Relaxed crystal structures

CoAlO3 (R3c), relaxed in PBE0:
{"group": "R3c", "cell": {"a": 4.749, "c": 12.947}, "sites": [["Al", "6a", 0, 0, 0.354], ["Co", "6a", 0, 0, 0.157], ["O", "18b", 0.307, 0.0056, 0.2531]]}
